Relaxed surfaces of TiFe (Pm-3m)

Miller indices refer to the conventional cell with roughly a = 2.9 Å. A slab's termination, or an adsorbate's site, needn't be the most stable one. Unless it was free, the lattice is the bulk crystal's, which may come from another functional.

A (210) slab (24 Fe and 24 Ti atoms), relaxed in r2SCAN:
48
Lattice="2.9379 0 0 0 13.1386 0 0 0 30.4663" pbc="T T F"
Fe 1.469 12.629 7.625
Ti 0 1.318 8.018
Ti 0 8.099 8.057
Fe 1.469 9.735 8.758
Fe 1.469 3.23 8.85
Ti 0 5.185 9.2
Ti 0 11.806 9.271
Fe 1.469 7.22 9.926
Fe 1.469 0.636 10.035
Ti 0 2.621 10.632
Ti 0 9.207 10.663
Fe 1.469 4.623 11.268
Fe 1.469 11.167 11.34
Ti 0 6.554 11.891
Ti 0 13.127 11.942
Fe 1.469 1.972 12.637
Fe 1.469 8.526 12.625
Ti 0 3.95 13.253
Ti 0 10.512 13.274
Fe 1.469 5.915 13.908
Fe 1.469 12.478 13.937
Ti 0 1.315 14.567
Ti 0 7.872 14.566
Fe 1.469 3.297 15.224
Fe 1.469 9.841 15.243
Ti 0 5.266 15.9
Ti 0 11.824 15.899
Fe 1.469 0.66 16.529
Fe 1.469 7.224 16.559
Ti 0 2.626 17.192
Ti 0 9.188 17.213
Fe 1.469 4.613 17.841
Fe 1.469 11.167 17.83
Ti 0 0.012 18.525
Ti 0 6.584 18.575
Fe 1.469 1.972 19.127
Fe 1.469 8.516 19.199
Ti 0 3.931 19.803
Ti 0 10.518 19.834
Fe 1.469 12.502 20.431
Fe 1.469 5.919 20.54
Ti 0 1.332 21.195
Ti 0 7.953 21.266
Fe 1.469 9.908 21.616
Fe 1.469 3.403 21.708
Ti 0 5.04 22.41
Ti 0 11.82 22.448
Fe 1.469 0.509 22.841
